Relaxed structures: Fd-3m NdPt2(110) on P42/mnm ZnF2(100)

1 cell of NdPt2(110) on 3 of ZnF2(100), with [1-10] along [01-1]; the film is strained by +4.8% and −0.9% in the plane and −1.3% along its normal. The learned potential PET-MAD placed the film on the substrate, for up to three pairs of terminations. DFT then relaxed up to 6 Å on each side of the interface, with the rest of the substrate held and the rest of the film rigid, and the same atoms of each slab alone.

The interface (48 F, 10 Nd, 20 Pt and 24 Zn atoms), relaxed in r2SCAN+rVV10:
102
Lattice="3.132 4.683 0 -6.264 4.683 0 0 0 46.08" pbc="T T F"
F -0.003 1.724 6.65
F -3.135 6.407 6.65
F -0.003 6.407 6.65
Zn -1.568 2.306 7.623
Zn -4.7 6.989 7.623
Zn -1.568 6.989 7.623
F -3.133 3.37 8.5
F -0.001 3.37 8.5
F -3.133 8.053 8.5
F -4.697 5.656 9.113
F -1.565 5.656 9.113
F 1.568 5.656 9.113
Zn 0.001 0.006 9.998
Zn -3.131 4.689 9.998
Zn 0.001 4.689 9.998
F -4.696 3.748 10.902
F -1.564 3.747 10.902
F 1.568 3.747 10.902
F 0 1.41 11.436
F -3.132 6.093 11.436
F 0 6.093 11.436
Zn -1.566 2.341 12.343
Zn 1.566 2.341 12.343
Zn -1.566 7.024 12.343
F -3.132 3.265 13.266
F 0 3.265 13.266
F -3.132 7.948 13.266
F -4.698 5.606 13.761
F -1.566 5.606 13.761
F 1.566 5.606 13.761
Zn 0 0 14.684
Zn -3.132 4.683 14.684
Zn 0 4.683 14.684
F -4.698 3.76 15.608
F -1.566 3.759 15.608
F 1.566 3.759 15.608
F 0 1.418 16.102
F -3.132 6.101 16.102
F 0 6.101 16.102
Zn -1.566 2.341 17.026
Zn 1.566 2.341 17.026
Zn -1.566 7.024 17.026
F -3.132 3.265 17.949
F 0 3.265 17.949
F -3.132 7.948 17.949
F -4.698 5.606 18.444
F -1.566 5.606 18.444
F 1.566 5.606 18.444
Zn 0 0 19.367
Zn -3.132 4.683 19.367
Zn 0 4.683 19.367
F -4.701 3.817 20.334
F 1.563 3.78 20.317
F -1.552 3.833 20.372
F 0.045 1.553 20.627
F -0.079 6.254 20.644
F -3.109 6.115 20.769
Zn -1.527 2.302 21.605
Zn -4.712 6.965 21.732
Zn -1.568 7.056 21.718
F 1.417 5.364 22.63
F -3.168 7.821 22.674
F -3.012 3.093 22.845
F -4.791 5.268 22.867
F 0.007 2.931 22.957
F -1.549 5.655 23.236
Zn 3.023 4.532 24.131
Zn -3.217 4.955 24.109
Zn 0.251 6.066 24.167
F -3.996 6.599 24.877
F -4.468 3.611 24.996
Nd 0.25 2.996 25.344
F -1.954 4.129 25.594
Pt 1.677 5.435 26.019
Nd -3.54 3.05 27.09
Pt -5.443 5.691 27.514
Pt -3.734 8.04 27.576
Pt 1.448 5.873 28.608
Pt -3.174 5.754 28.767
Nd 0.505 3.047 29.627
Pt -0.828 5.827 30.038
Nd -2.394 8.782 30.011
Pt -2.45 3.455 30.07
Pt 1.565 5.801 31.32
Pt -3.118 5.771 31.43
Nd -0.809 4.065 32.669
Pt -5.502 5.777 32.667
Nd -0.809 7.492 32.666
Pt -3.943 8.118 32.665
Pt 1.512 5.8 33.99
Pt -3.16 5.783 34.094
Nd 0.733 2.84 35.339
Nd -5.404 4.044 35.358
Pt -0.818 5.829 35.43
Pt -2.331 3.454 35.45
Pt 1.553 5.764 36.662
Pt -2.896 5.575 37.133
Pt -3.908 8.06 37.778
Pt -5.455 5.763 37.877
Nd -0.558 3.96 38.436
Nd -0.97 7.658 38.389
Pt -1.829 1.428 39.233

The strained slab of Fd-3m NdPt2(110) alone (10 Nd and 20 Pt atoms), relaxed in r2SCAN+rVV10:
30
Lattice="3.132 4.683 0 -6.264 4.683 0 0 0 26.88" pbc="T T F"
Pt -1.809 1.431 6.942
Nd -0.573 3.985 7.952
Nd -0.832 7.585 8.064
Pt -5.438 5.809 8.312
Pt -3.839 8.075 8.418
Pt -2.933 5.597 9.131
Pt 1.589 5.773 9.495
Pt -0.781 5.812 10.744
Nd 0.794 2.842 10.824
Pt -2.299 3.449 10.753
Nd -5.439 4.086 10.84
Pt -3.131 5.798 12.072
Pt 1.546 5.801 12.13
Nd -0.789 4.066 13.448
Pt -5.481 5.778 13.447
Nd -0.788 7.494 13.446
Pt -3.923 8.12 13.444
Pt 1.532 5.802 14.77
Pt -3.14 5.785 14.874
Nd 0.753 2.842 16.119
Nd -5.383 4.045 16.138
Pt -2.311 3.455 16.23
Pt -0.797 5.831 16.21
Pt 1.574 5.765 17.442
Pt -2.875 5.577 17.913
Pt -3.887 8.062 18.558
Pt -5.434 5.765 18.657
Nd -0.537 3.961 19.216
Nd -0.95 7.66 19.169
Pt -1.808 1.43 20.013

The interface (48 F, 10 Nd, 20 Pt and 24 Zn atoms), relaxed in r2SCAN+rVV10:
102
Lattice="3.132 4.683 0 -6.264 4.683 0 0 0 46.08" pbc="T T F"
F -0.003 1.724 7.001
F -3.135 6.407 7.001
F -0.003 6.407 7.001
Zn -1.568 2.306 7.975
Zn -4.7 6.989 7.975
Zn -1.568 6.989 7.975
F -3.133 3.37 8.851
F -0.001 3.37 8.851
F -3.133 8.053 8.851
F -4.697 5.656 9.465
F -1.565 5.656 9.465
F 1.568 5.656 9.465
Zn 0.001 0.006 10.35
Zn -3.131 4.689 10.35
Zn 0.001 4.689 10.35
F -4.696 3.748 11.253
F -1.564 3.747 11.253
F 1.568 3.747 11.253
F 0 1.41 11.788
F -3.132 6.093 11.788
F 0 6.093 11.788
Zn -1.566 2.341 12.694
Zn 1.566 2.341 12.694
Zn -1.566 7.024 12.694
F -3.132 3.265 13.618
F 0 3.265 13.618
F -3.132 7.948 13.618
F -4.698 5.606 14.112
F -1.566 5.606 14.112
F 1.566 5.606 14.112
Zn 0 0 15.036
Zn -3.132 4.683 15.036
Zn 0 4.683 15.036
F -4.698 3.76 15.959
F -1.566 3.759 15.959
F 1.566 3.759 15.959
F 0 1.418 16.454
F -3.132 6.101 16.454
F 0 6.101 16.454
Zn -1.566 2.341 17.377
Zn 1.566 2.341 17.377
Zn -1.566 7.024 17.377
F -3.132 3.265 18.301
F 0 3.265 18.301
F -3.132 7.948 18.301
F -4.698 5.606 18.795
F -1.566 5.606 18.795
F 1.566 5.606 18.795
Zn 0 0 19.719
Zn -3.132 4.683 19.719
Zn 0 4.683 19.719
F 1.517 3.687 20.611
F -1.544 3.757 20.643
F -4.665 3.771 20.653
F -3.051 6.132 21.121
F -0.021 6.131 21.146
F -0.055 1.218 21.242
Zn -4.596 6.988 22.05
Zn -1.642 2.441 22.098
Zn -1.524 7.088 22.149
F -3.162 8.136 22.876
F 0.052 2.695 23.096
F -3.087 3.362 23.081
F -4.404 5.523 23.482
Zn -0.051 0.569 23.561
F 1.195 5.69 23.574
F -1.763 6.064 23.801
F -0.647 4.146 24.91
Zn -2.949 4.687 24.878
Zn -0.133 6.106 25.153
F -0.022 0.731 25.528
F 1.721 2.983 25.468
Nd -0.243 2.768 26.639
Pt -3.222 3.194 26.934
Nd -3.047 8.3 27.001
Pt -1.738 5.572 27.157
Pt 0.671 5.574 28.249
Pt -4.027 5.361 28.353
Pt 1.436 3.127 29.466
Pt -0.124 0.805 29.59
Nd -1.635 3.692 29.673
Nd -1.659 7.167 29.77
Pt 0.691 5.387 30.974
Pt -4.085 5.564 31.009
Nd -0.118 2.501 32.31
Pt -3.248 3.13 32.306
Pt -1.689 5.471 32.308
Nd -3.25 8.439 32.308
Pt -4.036 5.466 33.663
Pt 0.658 5.472 33.659
Pt -0.122 0.783 35.016
Pt 1.441 3.13 35.037
Nd -1.614 3.705 35.076
Nd -1.766 7.242 35.081
Pt -4.056 5.482 36.331
Pt 0.677 5.458 36.33
Pt -3.26 3.131 37.58
Pt -1.689 5.469 37.662
Nd -0.323 2.66 38.367
Nd -3.06 8.307 38.364
Pt 0.838 5.304 38.917
Pt -4.222 5.667 38.916

The strained slab of Fd-3m NdPt2(110) alone (10 Nd and 20 Pt atoms), relaxed in r2SCAN+rVV10:
30
Lattice="3.132 4.683 0 -6.264 4.683 0 0 0 25.6" pbc="T T F"
Nd -0.222 2.559 6.997
Nd -3.053 8.299 6.999
Pt -1.637 5.426 7.232
Pt -3.205 3.087 7.317
Pt 0.865 5.289 8.021
Pt -4.138 5.571 8.022
Pt -0.07 0.743 9.573
Pt 1.493 3.087 9.569
Nd -1.635 3.733 9.704
Nd -1.637 7.123 9.704
Pt -4 5.44 10.894
Pt 0.726 5.419 10.893
Nd -0.067 2.46 12.255
Pt -3.197 3.089 12.251
Pt -1.638 5.431 12.253
Nd -3.199 8.399 12.253
Pt -3.985 5.426 13.608
Pt 0.709 5.432 13.604
Pt -0.071 0.743 14.961
Pt 1.492 3.09 14.982
Nd -1.563 3.664 15.021
Nd -1.714 7.201 15.026
Pt -4.005 5.442 16.276
Pt 0.728 5.418 16.275
Pt -3.209 3.091 17.525
Pt -1.638 5.429 17.607
Nd -0.272 2.619 18.311
Nd -3.009 8.266 18.309
Pt 0.889 5.263 18.862
Pt -4.171 5.627 18.861

The interface (48 F, 10 Nd, 20 Pt and 24 Zn atoms), relaxed in r2SCAN+rVV10:
102
Lattice="3.132 4.683 0 -6.264 4.683 0 0 0 46.08" pbc="T T F"
F -0.003 1.724 6.974
F -3.135 6.407 6.974
F -0.003 6.407 6.974
Zn -1.568 2.306 7.948
Zn -4.7 6.989 7.948
Zn -1.568 6.989 7.948
F -3.133 3.37 8.824
F -0.001 3.37 8.824
F -3.133 8.053 8.824
F -4.697 5.656 9.438
F -1.565 5.656 9.438
F 1.568 5.656 9.438
Zn 0.001 0.006 10.323
Zn -3.131 4.689 10.323
Zn 0.001 4.689 10.323
F -4.696 3.748 11.226
F -1.564 3.747 11.226
F 1.568 3.747 11.226
F 0 1.41 11.761
F -3.132 6.093 11.761
F 0 6.093 11.761
Zn -1.566 2.341 12.667
Zn 1.566 2.341 12.667
Zn -1.566 7.024 12.667
F -3.132 3.265 13.591
F 0 3.265 13.591
F -3.132 7.948 13.591
F -4.698 5.606 14.085
F -1.566 5.606 14.085
F 1.566 5.606 14.085
Zn 0 0 15.009
Zn -3.132 4.683 15.009
Zn 0 4.683 15.009
F -4.698 3.76 15.932
F -1.566 3.759 15.932
F 1.566 3.759 15.932
F 0 1.418 16.427
F -3.132 6.101 16.427
F 0 6.101 16.427
Zn -1.566 2.341 17.35
Zn 1.566 2.341 17.35
Zn -1.566 7.024 17.35
F -3.132 3.265 18.274
F 0 3.265 18.274
F -3.132 7.948 18.274
F -4.698 5.606 18.768
F -1.566 5.606 18.768
F 1.566 5.606 18.768
Zn 0 0 19.692
Zn -3.132 4.683 19.692
Zn 0 4.683 19.692
F -4.733 3.684 20.48
F -1.54 3.729 20.59
F 1.591 3.74 20.593
F 0.024 1.404 21.181
F -3.19 6.04 21.183
F 0.045 6.027 21.158
Zn -1.583 6.995 21.912
Zn -1.534 2.311 22.114
Zn 1.576 2.436 22.081
F -3.206 3.431 22.534
F 0.053 3.363 22.95
F -3.049 7.99 22.982
F 1.604 5.493 23.541
F -1.544 5.722 23.468
F -4.747 5.722 23.568
Zn -3.112 4.728 23.98
F -1.831 3.199 24.52
Zn -6.196 4.632 24.547
Zn 0.003 4.635 24.545
F -4.248 3.773 25.28
F 1.888 3.335 25.389
Nd -2.409 2.751 26.608
Pt -1.083 5.307 26.712
Pt 0.123 1.09 26.878
Nd 1.241 3.686 27.572
Pt -3.601 5.169 28.105
Pt -2 7.408 28.226
Pt -1.228 4.938 29.338
Pt -5.926 5.027 29.383
Nd -3.4 3.164 30.486
Nd -3.586 6.748 30.63
Pt -0.376 2.661 30.735
Pt 1.132 5.01 30.7
Pt -5.911 4.987 31.994
Pt -1.21 4.981 31.998
Nd -1.989 2.015 33.347
Nd 1.142 3.271 33.345
Pt -3.561 4.986 33.345
Pt -1.987 7.328 33.343
Pt -5.921 5.008 34.737
Pt -1.196 4.96 34.732
Nd -3.512 3.267 35.956
Nd -3.598 6.71 35.958
Pt -0.429 2.645 36.145
Pt 1.139 4.982 36.095
Pt 0.128 0.474 37.757
Pt -0.985 4.826 37.751
Pt -3.559 4.978 38.404
Pt -1.998 7.328 38.36
Nd 1.303 3.174 38.85
Nd -2.169 2.144 38.86

The strained slab of Fd-3m NdPt2(110) alone (10 Nd and 20 Pt atoms), relaxed in r2SCAN+rVV10:
30
Lattice="3.132 4.683 0 -6.264 4.683 0 0 0 25.6" pbc="T T F"
Pt -0.946 5.105 6.926
Pt 0.186 0.831 6.978
Nd -2.061 2.404 7.77
Nd 1.297 3.475 7.969
Pt -3.534 5.175 8.233
Pt -1.905 7.443 8.331
Pt -1.174 5.023 9.5
Pt -5.86 5.089 9.521
Pt -0.349 2.716 10.823
Nd -3.467 3.32 10.825
Pt 1.183 5.089 10.805
Nd -3.518 6.803 10.828
Pt -5.861 5.046 12.157
Pt -1.16 5.04 12.161
Nd -1.939 2.074 13.51
Nd 1.193 3.329 13.507
Pt -3.51 5.045 13.508
Pt -1.937 7.386 13.506
Pt -1.146 5.018 14.894
Pt -5.871 5.066 14.899
Nd -3.462 3.326 16.119
Nd -3.548 6.768 16.121
Pt -0.379 2.704 16.307
Pt 1.19 5.041 16.258
Pt 0.178 0.532 17.919
Pt -0.935 4.885 17.914
Pt -1.948 7.386 18.523
Pt -3.508 5.037 18.567
Nd -2.119 2.203 19.023
Nd 1.353 3.233 19.012
